Relaxed structures from a DFT study of the reaction O-H* + AlMe2(OiPr) → O-AlMe(OiPr)* + CH4 (first ligand exchange) on hydroxylated β-Ga2O3(010), with 5.8 terminal OH and 5.8 bridging OH per nm²

They can include metastable forms and reference structures, such as a clean host or a free molecule. Learned potentials proposed many of the starting structures, and made any amorphous part.

A slab (AlC5Ga48H45O89), relaxed in r2SCAN+rVV10 with the first 64 atoms held:
188
Lattice="11.595 0 0 -2.9132 11.8541 0 0 0 27.5" pbc="T T F"
H 0.086 2.013 6
H 5.876 2.017 6.003
H 3.481 5.823 6.08
H 9.279 5.826 6.08
H 0.776 6.104 6.14
H 6.575 6.106 6.142
H 3.143 9.469 6.338
H 8.938 9.467 6.337
O 2.661 6.245 6.365
O 8.458 6.245 6.366
O -0.102 5.953 6.536
O 5.697 5.956 6.537
O 2.764 10.25 6.752
O 8.56 10.249 6.751
O -0.211 1.915 6.909
O 5.583 1.913 6.912
H -0.789 7.461 7.334
H 5.008 7.463 7.335
H 4.661 0.448 7.402
H 10.461 0.448 7.402
H -1.98 11.414 7.382
H 3.818 11.414 7.382
H 4.384 3.201 7.571
H 10.173 3.206 7.567
Ga 0.117 4.928 8.009
Ga 5.914 4.929 8.009
Ga 2.827 6.977 7.999
Ga 8.624 6.977 8
O 1.466 0.061 8.066
O 7.263 0.061 8.067
O -1.32 7.886 8.054
O 4.477 7.888 8.054
O 1.3 11.826 8.139
O 7.098 11.827 8.137
O 1.547 3.789 8.156
O 7.344 3.789 8.156
O 4.306 3.982 8.152
O 10.102 3.982 8.155
O 1.374 8.075 8.207
O 7.172 8.075 8.207
Ga 1.709 9.922 8.244
Ga 7.506 9.922 8.243
Ga 1.116 1.959 8.26
Ga 6.912 1.959 8.261
Ga 2.921 4.041 9.534
Ga 8.717 4.042 9.535
Ga 4.236 1.048 9.645
Ga 10.034 1.049 9.644
O 2.686 2.036 9.598
O 8.483 2.036 9.598
O 0.06 5.902 9.586
O 5.857 5.903 9.587
O 2.857 5.961 9.554
O 8.654 5.961 9.555
Ga -0.029 7.827 9.558
Ga 5.768 7.827 9.558
O 0.17 9.835 9.603
O 5.967 9.835 9.604
Ga -1.381 10.825 9.586
Ga 4.416 10.825 9.586
O 2.834 9.941 9.747
O 8.632 9.941 9.747
O 0.026 1.931 9.768
O 5.823 1.93 9.769
O 9.945 3.977 11.05
O -1.292 7.886 11.039
O 4.51 7.875 11.044
O 7.337 3.846 11.135
O 1.54 3.852 11.134
O 4.148 3.982 11.051
Ga -0.038 4.839 11.07
Ga 5.761 4.844 11.08
Ga 2.899 7.004 11.07
Ga 8.699 7.002 11.073
O 1.33 8.017 11.138
O 7.13 8.008 11.138
O 4.275 0.047 11.187
O 10.073 0.047 11.186
Ga 1.329 1.875 11.218
Ga 7.125 1.87 11.222
Ga 1.549 9.991 11.209
Ga 7.344 9.989 11.211
O -1.401 11.819 11.151
O 4.393 11.814 11.156
Ga 8.778 4.044 12.567
Ga 2.983 4.053 12.572
O 0.039 5.907 12.569
O 5.848 5.883 12.596
O 2.811 5.971 12.59
O 8.624 5.961 12.592
Ga -0.128 7.823 12.566
Ga 5.683 7.802 12.572
O 0.089 9.812 12.649
O 5.896 9.793 12.639
Ga 4.348 1.07 12.72
Ga 10.151 1.061 12.731
O 0.17 1.922 12.74
O 2.772 2.061 12.653
O 8.572 2.055 12.66
O 2.704 9.947 12.744
O 8.508 9.938 12.741
Ga -1.483 10.82 12.703
Ga 4.328 10.8 12.704
O 5.965 1.924 12.753
O 4.268 3.999 14.017
O 10.084 4 14.008
O -1.415 7.863 14.024
O 4.397 7.861 14.016
Ga 0.071 4.896 14.087
Ga 5.865 4.864 14.127
Ga 2.806 6.993 14.12
Ga 8.604 6.953 14.138
O 10.071 0.027 14.25
O 1.624 3.918 14.166
O 7.442 3.904 14.171
O 7.049 7.933 14.161
O 1.237 7.962 14.151
Ga 7.246 9.948 14.228
Ga 1.437 9.965 14.22
O 4.373 11.817 14.249
O 4.262 0.042 14.258
Ga 1.409 1.911 14.252
Ga 7.222 1.889 14.253
O -1.431 11.832 14.256
Ga 3.18 4.03 15.548
Ga 8.999 3.987 15.526
Ga 5.504 7.838 15.541
Ga -0.297 7.851 15.533
O 0.035 1.968 15.649
O 8.584 2.144 15.649
O 2.779 2.181 15.616
O 2.822 5.938 15.642
O 5.869 5.931 15.639
O 0.093 5.959 15.605
O 0.071 9.704 15.61
O 5.862 9.686 15.571
O 5.857 1.995 15.661
O 8.654 5.886 15.675
O 2.772 9.899 15.695
O 8.548 9.885 15.74
Ga 10.028 1.014 15.819
Ga 4.241 1.103 15.757
Ga -1.407 10.782 15.776
Ga 4.429 10.802 15.794
H -0.045 2.758 16.217
H -0.351 5.469 16.337
H 5.368 5.466 16.363
H 3.304 6.399 16.376
H 9.175 6.393 16.364
H 2.262 10.03 16.509
H 8.025 10.337 16.452
H 6.188 2.077 16.603
O 10.342 4.033 16.858
O 4.26 4.312 17.009
O -1.355 7.528 17.021
O 4.461 7.58 17.037
O 7.39 11.83 17.272
O 4.2 0.276 17.411
H 7.122 4.224 17.401
H -1.732 8.303 17.446
O -1.191 11.505 17.421
O 4.683 11.483 17.429
H 3.22 0.035 17.547
H 4.508 3.567 17.566
H 4.282 8.35 17.582
H 6.505 11.608 17.627
H 0.975 0.191 17.708
H 7.07 0.41 17.685
H 10.054 4.015 17.774
O 6.218 1.891 18.235
H 8.227 2.212 18.412
C 7.185 4.084 18.485
C 7.297 2.612 18.844
H 2.963 2.843 18.899
H 6.278 4.523 18.91
H 8.04 4.652 18.861
Al 4.842 1.002 19.017
C 3.409 2.19 19.657
H 3.407 10.893 19.83
H 2.591 1.574 20.05
H 1.701 10.549 20.095
C 2.458 11.342 20.14
C 7.332 2.399 20.347
H 3.72 2.839 20.482
H 7.442 1.341 20.587
H 6.413 2.771 20.809
H 8.172 2.939 20.788
H 2.555 11.61 21.197

A slab (AlC5Ga48H45O89), relaxed in r2SCAN+rVV10 with the first 64 atoms held:
188
Lattice="11.595 0 0 -2.9132 11.8541 0 0 0 27.5" pbc="T T F"
H 0.086 2.013 6
H 5.876 2.017 6.003
H 3.481 5.823 6.08
H 9.279 5.826 6.08
H 0.776 6.104 6.14
H 6.575 6.106 6.142
H 3.143 9.469 6.338
H 8.938 9.467 6.337
O 2.661 6.245 6.365
O 8.458 6.245 6.366
O -0.102 5.953 6.536
O 5.697 5.956 6.537
O 2.764 10.25 6.752
O 8.56 10.249 6.751
O -0.211 1.915 6.909
O 5.583 1.913 6.912
H -0.789 7.461 7.334
H 5.008 7.463 7.335
H 4.661 0.448 7.402
H 10.461 0.448 7.402
H -1.98 11.414 7.382
H 3.818 11.414 7.382
H 4.384 3.201 7.571
H 10.173 3.206 7.567
Ga 0.117 4.928 8.009
Ga 5.914 4.929 8.009
Ga 2.827 6.977 7.999
Ga 8.624 6.977 8
O 1.466 0.061 8.066
O 7.263 0.061 8.067
O -1.32 7.886 8.054
O 4.477 7.888 8.054
O 1.3 11.826 8.139
O 7.098 11.827 8.137
O 1.547 3.789 8.156
O 7.344 3.789 8.156
O 4.306 3.982 8.152
O 10.102 3.982 8.155
O 1.374 8.075 8.207
O 7.172 8.075 8.207
Ga 1.709 9.922 8.244
Ga 7.506 9.922 8.243
Ga 1.116 1.959 8.26
Ga 6.912 1.959 8.261
Ga 2.921 4.041 9.534
Ga 8.717 4.042 9.535
Ga 4.236 1.048 9.645
Ga 10.034 1.049 9.644
O 2.686 2.036 9.598
O 8.483 2.036 9.598
O 0.06 5.902 9.586
O 5.857 5.903 9.587
O 2.857 5.961 9.554
O 8.654 5.961 9.555
Ga -0.029 7.827 9.558
Ga 5.768 7.827 9.558
O 0.17 9.835 9.603
O 5.967 9.835 9.604
Ga -1.381 10.825 9.586
Ga 4.416 10.825 9.586
O 2.834 9.941 9.747
O 8.632 9.941 9.747
O 0.026 1.931 9.768
O 5.823 1.93 9.769
O 9.946 3.978 11.05
O -1.292 7.886 11.04
O 4.509 7.875 11.044
O 7.337 3.847 11.135
O 1.54 3.851 11.134
O 4.148 3.982 11.051
Ga -0.037 4.839 11.07
Ga 5.761 4.844 11.079
Ga 2.899 7.003 11.07
Ga 8.698 7.002 11.073
O 1.33 8.017 11.139
O 7.129 8.008 11.139
O 4.276 0.047 11.187
O 10.073 0.046 11.186
Ga 1.329 1.875 11.218
Ga 7.125 1.871 11.222
Ga 1.548 9.991 11.209
Ga 7.344 9.988 11.211
O -1.401 11.819 11.151
O 4.393 11.815 11.155
Ga 8.779 4.046 12.566
Ga 2.985 4.051 12.572
O 0.041 5.907 12.569
O 5.849 5.884 12.595
O 2.811 5.969 12.591
O 8.622 5.963 12.593
Ga -0.128 7.823 12.566
Ga 5.68 7.802 12.572
O 0.089 9.811 12.649
O 5.895 9.793 12.64
Ga 4.349 1.07 12.722
Ga 10.152 1.062 12.729
O 0.172 1.921 12.74
O 2.773 2.06 12.653
O 8.573 2.056 12.659
O 2.704 9.947 12.744
O 8.506 9.937 12.742
Ga -1.485 10.818 12.701
Ga 4.327 10.8 12.702
O 5.966 1.925 12.753
O 4.272 3.998 14.014
O 10.087 4 14.005
O -1.415 7.864 14.024
O 4.395 7.861 14.017
Ga 0.075 4.895 14.087
Ga 5.867 4.865 14.126
Ga 2.806 6.988 14.123
Ga 8.603 6.957 14.14
O 10.071 0.027 14.248
O 1.627 3.915 14.167
O 7.444 3.904 14.171
O 7.046 7.936 14.164
O 1.239 7.96 14.152
Ga 7.24 9.948 14.229
Ga 1.437 9.963 14.22
O 4.372 11.821 14.244
O 4.266 0.041 14.259
Ga 1.412 1.909 14.252
Ga 7.225 1.892 14.251
O -1.431 11.83 14.255
Ga 3.185 4.026 15.548
Ga 9.005 3.989 15.524
Ga -0.296 7.85 15.534
Ga 5.5 7.84 15.542
O 8.589 2.146 15.647
O 2.786 2.175 15.614
O 2.824 5.933 15.645
O 5.872 5.932 15.637
O 0.094 5.958 15.604
O 0.069 9.703 15.607
O 5.851 9.691 15.575
O 0.038 1.966 15.65
O 5.863 1.986 15.667
O 8.655 5.887 15.674
O 2.769 9.902 15.703
O 8.542 9.883 15.738
Ga 10.031 1.013 15.817
Ga 4.244 1.093 15.764
Ga -1.412 10.776 15.771
Ga 4.421 10.814 15.793
H -0.043 2.756 16.219
H -0.348 5.468 16.338
H 5.372 5.46 16.358
H 3.31 6.395 16.376
H 9.176 6.393 16.364
H 2.254 10.058 16.508
H 8.02 10.337 16.45
H 6.182 2.146 16.6
O 10.345 4.037 16.858
O 4.264 4.302 17.008
O -1.354 7.528 17.021
O 4.462 7.57 17.04
O 7.39 11.818 17.263
O 4.194 0.244 17.41
H -1.727 8.303 17.45
O -1.193 11.492 17.42
O 4.657 11.524 17.42
H 3.209 0.005 17.534
H 4.573 3.542 17.514
H 7.433 4.169 17.572
H 4.258 8.342 17.573
H 6.509 11.613 17.631
H 0.984 0.189 17.711
H 7.084 0.478 17.653
H 10.05 4.01 17.772
O 6.089 2.035 18.267
H 8.792 2.062 18.427
C 7.068 4.22 18.605
H 6.124 4.764 18.587
H 2.759 2.687 18.755
Al 4.762 1.043 19.007
C 6.907 2.814 19.156
H 7.787 4.794 19.194
C 8.246 2.131 19.372
C 3.257 2.17 19.583
H 8.112 1.119 19.756
H 3.326 10.916 19.758
H 2.494 1.563 20.082
H 8.852 2.692 20.088
H 6.393 2.886 20.128
C 2.533 11.516 20.213
H 3.546 2.945 20.301
H 1.738 10.828 20.521
H 5.855 0.082 21.138

A slab (AlC5Ga48H45O89), relaxed in r2SCAN+rVV10 with the first 64 atoms held:
188
Lattice="11.595 0 0 -2.9132 11.8541 0 0 0 27.5" pbc="T T F"
H 0.086 2.013 6
H 5.876 2.017 6.003
H 3.481 5.823 6.08
H 9.279 5.826 6.08
H 0.776 6.104 6.14
H 6.575 6.106 6.142
H 3.143 9.469 6.338
H 8.938 9.467 6.337
O 2.661 6.245 6.365
O 8.458 6.245 6.366
O -0.102 5.953 6.536
O 5.697 5.956 6.537
O 2.764 10.25 6.752
O 8.56 10.249 6.751
O -0.211 1.915 6.909
O 5.583 1.913 6.912
H -0.789 7.461 7.334
H 5.008 7.463 7.335
H 4.661 0.448 7.402
H 10.461 0.448 7.402
H -1.98 11.414 7.382
H 3.818 11.414 7.382
H 4.384 3.201 7.571
H 10.173 3.206 7.567
Ga 0.117 4.928 8.009
Ga 5.914 4.929 8.009
Ga 2.827 6.977 7.999
Ga 8.624 6.977 8
O 1.466 0.061 8.066
O 7.263 0.061 8.067
O -1.32 7.886 8.054
O 4.477 7.888 8.054
O 1.3 11.826 8.139
O 7.098 11.827 8.137
O 1.547 3.789 8.156
O 7.344 3.789 8.156
O 4.306 3.982 8.152
O 10.102 3.982 8.155
O 1.374 8.075 8.207
O 7.172 8.075 8.207
Ga 1.709 9.922 8.244
Ga 7.506 9.922 8.243
Ga 1.116 1.959 8.26
Ga 6.912 1.959 8.261
Ga 2.921 4.041 9.534
Ga 8.717 4.042 9.535
Ga 4.236 1.048 9.645
Ga 10.034 1.049 9.644
O 2.686 2.036 9.598
O 8.483 2.036 9.598
O 0.06 5.902 9.586
O 5.857 5.903 9.587
O 2.857 5.961 9.554
O 8.654 5.961 9.555
Ga -0.029 7.827 9.558
Ga 5.768 7.827 9.558
O 0.17 9.835 9.603
O 5.967 9.835 9.604
Ga -1.381 10.825 9.586
Ga 4.416 10.825 9.586
O 2.834 9.941 9.747
O 8.632 9.941 9.747
O 0.026 1.931 9.768
O 5.823 1.93 9.769
O 9.946 3.979 11.05
O -1.292 7.885 11.04
O 4.51 7.876 11.044
O 7.338 3.848 11.134
O 1.541 3.851 11.134
O 4.148 3.983 11.051
Ga -0.037 4.84 11.071
Ga 5.761 4.844 11.08
Ga 2.899 7.004 11.07
Ga 8.698 7.002 11.074
O 1.33 8.016 11.139
O 7.13 8.009 11.139
O 4.274 0.046 11.186
O 10.073 0.046 11.186
Ga 1.329 1.875 11.218
Ga 7.126 1.871 11.219
Ga 1.547 9.99 11.208
Ga 7.346 9.989 11.212
O -1.401 11.819 11.152
O 4.394 11.814 11.154
Ga 8.779 4.046 12.566
Ga 2.984 4.052 12.571
O 0.04 5.906 12.572
O 5.851 5.887 12.594
O 2.811 5.971 12.59
O 8.623 5.964 12.595
Ga -0.129 7.821 12.567
Ga 5.681 7.803 12.572
O 5.896 9.793 12.641
Ga 4.349 1.069 12.72
Ga 10.152 1.061 12.73
O 0.172 1.922 12.74
O 5.965 1.924 12.746
O 2.774 2.061 12.654
O 8.573 2.056 12.658
O 0.088 9.809 12.65
O 2.704 9.944 12.743
O 8.507 9.939 12.744
Ga -1.483 10.82 12.703
Ga 4.327 10.798 12.7
O 4.273 4.004 14.01
O 10.085 3.999 14.007
O -1.415 7.862 14.027
O 4.395 7.86 14.019
Ga 0.074 4.894 14.09
Ga 5.868 4.87 14.126
Ga 2.807 6.985 14.125
Ga 8.602 6.955 14.144
O 10.07 0.028 14.249
Ga 7.223 1.891 14.244
O 1.628 3.917 14.167
O 7.444 3.906 14.168
O 7.049 7.939 14.167
O 1.24 7.958 14.155
Ga 7.244 9.949 14.232
Ga 1.438 9.96 14.22
O 4.373 11.82 14.24
O 4.26 0.036 14.256
Ga 1.412 1.913 14.253
O -1.431 11.834 14.256
Ga 3.198 4.027 15.549
Ga 8.998 3.986 15.523
Ga -0.295 7.85 15.535
Ga 5.5 7.84 15.545
O 5.85 1.989 15.633
O 8.581 2.144 15.648
O 2.786 2.18 15.618
O 2.824 5.93 15.65
O 5.877 5.936 15.638
O 0.091 5.955 15.61
O 0.072 9.703 15.609
O 5.853 9.693 15.581
O 0.037 1.969 15.651
O 8.652 5.884 15.679
O 2.773 9.905 15.703
O 8.547 9.891 15.743
Ga 10.028 1.017 15.816
Ga 4.24 1.09 15.758
Ga -1.405 10.781 15.774
Ga 4.423 10.818 15.79
H -0.051 2.764 16.211
H -0.35 5.473 16.348
H 5.374 5.456 16.357
H 3.312 6.398 16.377
H 9.176 6.388 16.368
H 2.257 10.058 16.51
H 8.026 10.346 16.455
H 6.146 2.14 16.58
O 10.328 4.033 16.864
O 4.301 4.307 16.996
O -1.354 7.531 17.022
O 4.453 7.571 17.037
O 7.391 11.83 17.268
O 4.228 0.27 17.422
H -1.728 8.307 17.448
O -1.168 11.506 17.416
O 4.658 11.547 17.412
H 4.645 3.537 17.466
H 3.25 0.019 17.553
H 7.087 0.505 17.628
H 4.244 8.343 17.568
H 6.511 11.615 17.633
H 1.022 0.223 17.701
H 10.042 3.924 17.775
H 7.176 3.824 17.929
O 6.051 2.14 18.183
H 8.722 1.956 18.461
C 6.92 3.128 18.75
H 2.819 2.827 18.829
Al 4.789 1.121 19.007
C 8.194 2.477 19.261
H 5.3 4.381 19.463
C 3.195 2.121 19.577
H 8.86 3.227 19.697
H 2.379 1.417 19.785
C 6.218 3.926 19.835
H 3.518 11.143 19.81
H 7.958 1.749 20.04
H 6.872 4.72 20.2
C 2.644 11.651 20.225
H 3.348 2.689 20.499
H 1.91 10.879 20.482
H 5.972 3.279 20.682
H 5.867 0.245 21.176

A slab (AlC5Ga48H45O89), relaxed in r2SCAN+rVV10 with the first 64 atoms held:
188
Lattice="11.595 0 0 -2.9132 11.8541 0 0 0 27.5" pbc="T T F"
H 0.086 2.013 6
H 5.876 2.017 6.003
H 3.481 5.823 6.08
H 9.279 5.826 6.08
H 0.776 6.104 6.14
H 6.575 6.106 6.142
H 3.143 9.469 6.338
H 8.938 9.467 6.337
O 2.661 6.245 6.366
O 8.458 6.245 6.366
O -0.102 5.953 6.536
O 5.697 5.956 6.538
O 2.764 10.25 6.752
O 8.56 10.249 6.75
O -0.211 1.915 6.909
O 5.583 1.913 6.912
H -0.789 7.461 7.334
H 5.008 7.463 7.335
H 4.661 0.448 7.402
H 10.461 0.448 7.402
H -1.98 11.414 7.382
H 3.818 11.414 7.382
H 4.384 3.201 7.571
H 10.173 3.206 7.567
Ga 0.117 4.928 8.009
Ga 5.914 4.929 8.009
Ga 2.827 6.977 7.999
Ga 8.624 6.977 8
O 1.466 0.061 8.066
O 7.262 0.062 8.067
O -1.32 7.886 8.054
O 4.476 7.888 8.054
O 1.3 11.826 8.138
O 7.098 11.827 8.137
O 1.547 3.789 8.156
O 7.344 3.789 8.156
O 4.306 3.982 8.152
O 10.102 3.982 8.155
O 1.374 8.075 8.206
O 7.172 8.075 8.206
Ga 1.709 9.922 8.244
Ga 7.506 9.922 8.244
Ga 1.116 1.959 8.26
Ga 6.912 1.959 8.261
Ga 2.921 4.041 9.534
Ga 8.717 4.042 9.535
Ga 4.236 1.048 9.644
Ga 10.034 1.049 9.644
O 2.686 2.036 9.598
O 8.483 2.036 9.598
O 0.06 5.902 9.586
O 5.857 5.903 9.587
O 2.857 5.961 9.554
O 8.654 5.961 9.554
Ga -0.03 7.827 9.558
Ga 5.768 7.827 9.558
O 0.17 9.834 9.603
O 5.967 9.835 9.604
Ga -1.381 10.825 9.586
Ga 4.416 10.825 9.586
O 2.834 9.941 9.747
O 8.632 9.941 9.747
O 0.026 1.931 9.768
O 5.823 1.93 9.769
O 9.946 3.978 11.049
O -1.292 7.886 11.04
O 4.51 7.874 11.044
O 7.338 3.847 11.134
O 1.541 3.851 11.135
O 4.149 3.982 11.051
Ga -0.037 4.839 11.07
Ga 5.761 4.844 11.08
Ga 2.899 7.003 11.07
Ga 8.698 7.002 11.073
O 1.33 8.017 11.139
O 7.129 8.008 11.139
O 4.275 0.047 11.187
O 10.073 0.046 11.186
Ga 1.329 1.874 11.218
Ga 7.126 1.871 11.222
Ga 1.548 9.991 11.209
Ga 7.345 9.988 11.212
O -1.401 11.819 11.151
O 4.394 11.815 11.155
Ga 8.779 4.045 12.565
Ga 2.985 4.051 12.572
O 0.042 5.907 12.569
O 5.849 5.884 12.596
O 2.811 5.969 12.591
O 8.622 5.962 12.592
Ga -0.128 7.823 12.566
Ga 5.68 7.802 12.572
O 0.089 9.811 12.649
O 5.895 9.793 12.64
Ga 4.35 1.069 12.722
Ga 10.152 1.061 12.73
O 0.172 1.92 12.741
O 2.774 2.06 12.654
O 8.574 2.056 12.658
O 2.704 9.947 12.744
O 8.506 9.937 12.743
Ga -1.484 10.818 12.702
Ga 4.327 10.8 12.701
O 5.966 1.925 12.753
O 4.271 3.998 14.015
O 10.088 3.999 14.004
O -1.416 7.863 14.023
O 4.395 7.861 14.018
Ga 0.075 4.896 14.088
Ga 5.867 4.865 14.126
Ga 2.805 6.988 14.123
Ga 8.602 6.955 14.14
O 10.071 0.026 14.248
O 1.627 3.915 14.169
O 7.444 3.904 14.17
O 7.047 7.936 14.165
O 1.238 7.96 14.151
Ga 7.242 9.947 14.23
Ga 1.437 9.963 14.221
O 4.372 11.822 14.243
O 4.268 0.041 14.26
Ga 1.412 1.909 14.253
Ga 7.226 1.892 14.25
O -1.43 11.83 14.255
Ga 3.184 4.026 15.548
Ga 9.006 3.989 15.522
Ga -0.298 7.849 15.533
Ga 5.499 7.838 15.544
O 8.59 2.146 15.645
O 2.786 2.175 15.616
O 2.823 5.934 15.645
O 5.871 5.931 15.638
O 0.094 5.959 15.605
O 0.069 9.702 15.608
O 5.851 9.69 15.576
O 0.04 1.963 15.653
O 5.863 1.989 15.665
O 8.655 5.885 15.674
O 2.77 9.9 15.702
O 8.543 9.886 15.742
Ga 10.03 1.012 15.816
Ga 4.246 1.095 15.764
Ga -1.41 10.777 15.772
Ga 4.421 10.814 15.791
H -0.046 2.758 16.217
H -0.348 5.468 16.339
H 5.371 5.458 16.359
H 3.31 6.398 16.375
H 9.177 6.393 16.363
H 2.254 10.06 16.507
H 8.021 10.344 16.453
H 6.183 2.151 16.597
O 10.348 4.036 16.855
O 4.264 4.302 17.008
O -1.364 7.527 17.017
O 4.46 7.569 17.041
O 7.388 11.817 17.262
O 4.199 0.243 17.408
H -1.753 8.301 17.433
O -1.187 11.495 17.419
O 4.656 11.529 17.416
H 3.212 0.004 17.532
H 4.571 3.543 17.518
H 7.086 0.486 17.646
H 7.42 4.175 17.567
H 4.251 8.343 17.569
H 6.505 11.611 17.628
H 1.002 0.211 17.704
H 10.055 3.995 17.77
O 6.087 2.038 18.268
H 8.789 2.072 18.42
C 7.063 4.225 18.603
H 6.119 4.77 18.592
H 2.787 2.713 18.802
Al 4.77 1.03 19.008
C 6.906 2.819 19.155
H 7.786 4.8 19.186
C 8.248 2.14 19.367
C 3.262 2.141 19.607
H 3.353 10.908 19.738
H 8.118 1.128 19.752
H 2.481 1.512 20.05
H 8.855 2.702 20.08
H 6.394 2.89 20.128
C 2.556 11.498 20.2
H 3.541 2.866 20.378
H 1.768 10.8 20.506
H 5.878 0.062 21.127

A slab (Ga48H32O88), relaxed in r2SCAN+rVV10 with the first 64 atoms held:
168
Lattice="11.595 0 0 -2.9132 11.8541 0 0 0 27.5" pbc="T T F"
H 0.086 2.013 6
H 5.876 2.017 6.003
H 3.481 5.823 6.08
H 9.279 5.826 6.08
H 0.776 6.104 6.14
H 6.575 6.106 6.142
H 3.143 9.469 6.338
H 8.938 9.467 6.337
O 2.661 6.245 6.366
O 8.458 6.245 6.366
O -0.102 5.953 6.536
O 5.697 5.956 6.538
O 2.764 10.25 6.752
O 8.56 10.249 6.75
O -0.211 1.915 6.909
O 5.583 1.913 6.912
H -0.789 7.461 7.334
H 5.008 7.463 7.335
H 4.661 0.448 7.402
H 10.461 0.448 7.402
H -1.98 11.414 7.382
H 3.818 11.414 7.382
H 4.384 3.201 7.571
H 10.173 3.206 7.567
Ga 0.117 4.928 8.009
Ga 5.914 4.929 8.009
Ga 2.827 6.977 7.999
Ga 8.624 6.977 8
O 1.466 0.061 8.066
O 7.262 0.062 8.067
O -1.32 7.886 8.054
O 4.476 7.888 8.054
O 1.3 11.826 8.138
O 7.098 11.827 8.137
O 1.547 3.789 8.156
O 7.344 3.789 8.156
O 4.306 3.982 8.152
O 10.102 3.982 8.155
O 1.374 8.075 8.206
O 7.172 8.075 8.206
Ga 1.709 9.922 8.244
Ga 7.506 9.922 8.244
Ga 1.116 1.959 8.26
Ga 6.912 1.959 8.261
Ga 2.921 4.041 9.534
Ga 8.717 4.042 9.535
Ga 4.236 1.048 9.644
Ga 10.034 1.049 9.644
O 2.686 2.036 9.598
O 8.483 2.036 9.598
O 0.06 5.902 9.586
O 5.857 5.903 9.587
O 2.857 5.961 9.554
O 8.654 5.961 9.554
Ga -0.03 7.827 9.558
Ga 5.768 7.827 9.558
O 0.17 9.834 9.603
O 5.967 9.835 9.604
Ga -1.381 10.825 9.586
Ga 4.416 10.825 9.586
O 2.834 9.941 9.747
O 8.632 9.941 9.747
O 0.026 1.931 9.768
O 5.823 1.93 9.769
O 4.148 3.978 11.05
O 4.507 7.878 11.041
O 1.537 3.851 11.131
O 7.342 3.852 11.132
O 9.948 3.985 11.052
Ga 5.762 4.834 11.065
Ga -0.037 4.85 11.082
Ga 2.897 7.006 11.07
Ga 8.7 7.003 11.07
O -1.286 7.875 11.052
O 1.331 8.01 11.141
O 7.128 8.011 11.139
O 4.275 0.047 11.186
O 10.075 0.045 11.186
Ga 1.326 1.872 11.219
Ga 7.129 1.871 11.219
Ga 1.546 9.988 11.211
Ga 7.348 9.989 11.21
O -1.408 11.817 11.155
O 4.398 11.814 11.157
Ga 2.971 4.049 12.558
Ga 8.783 4.048 12.57
O 0.048 5.899 12.594
O 5.853 5.896 12.569
O 2.814 5.964 12.588
O 8.622 5.97 12.593
Ga -0.122 7.815 12.592
Ga 5.674 7.812 12.562
O 0.094 9.796 12.633
O 5.886 9.795 12.648
Ga 4.354 1.077 12.72
Ga 10.146 1.065 12.724
O 0.16 1.938 12.748
O 5.971 1.931 12.737
O 2.77 2.066 12.653
O 8.575 2.062 12.65
O 2.711 9.932 12.743
O 8.507 9.925 12.74
Ga -1.475 10.806 12.706
Ga 4.318 10.813 12.711
O 4.277 4.019 14.006
O 10.079 4.013 14.016
O 4.386 7.817 14.019
Ga 0.072 4.901 14.131
Ga 5.875 4.871 14.074
Ga 2.785 6.958 14.133
Ga 8.62 6.99 14.126
O -1.393 7.855 14.068
O 4.288 0.049 14.237
O 10.067 0.033 14.242
Ga 1.405 1.891 14.241
O 1.63 3.913 14.167
O 7.419 3.882 14.169
O 1.238 7.942 14.182
O 7.033 7.939 14.171
Ga 1.442 9.974 14.22
Ga 7.233 9.963 14.22
O -1.429 11.822 14.244
Ga 7.222 1.892 14.254
O 4.366 11.83 14.26
Ga 3.18 3.995 15.512
Ga 9.018 3.988 15.544
Ga 5.484 7.871 15.525
O 0.06 9.754 15.534
O 5.835 1.96 15.65
O 2.785 2.162 15.62
O 8.628 2.15 15.615
O 5.94 5.924 15.643
O 8.543 5.897 15.647
Ga -0.277 7.876 15.605
O 5.829 9.707 15.577
O 0.01 5.937 15.657
O 2.828 5.89 15.675
O 2.748 9.886 15.726
O 8.529 9.873 15.707
Ga 4.217 1.025 15.806
Ga 10.049 1.009 15.818
O 0.095 1.95 15.753
Ga -1.42 10.77 15.795
Ga 4.384 10.816 15.814
H 7.605 5.947 15.938
H 5.789 2.732 16.241
H 5.414 5.429 16.332
H 0.657 1.531 16.447
H -0.502 5.433 16.354
H 3.354 6.391 16.362
H 7.995 10.21 16.458
H 2.203 10.258 16.456
O 4.521 4.073 16.854
O 10.065 4.301 17.034
O 4.458 7.501 17.018
O 1.489 0.018 17.244
O 4.41 0.007 17.282
H 10.529 3.517 17.345
O -1.001 8.015 17.255
O 7.289 11.842 17.3
H 4.093 8.273 17.46
O 4.539 11.533 17.451
H -1.425 7.203 17.551
H 6.629 0.089 17.745
H 0.63 11.715 17.691
H 6.4 11.715 17.68
H 4.233 4.094 17.77
H -2.198 11.687 17.794
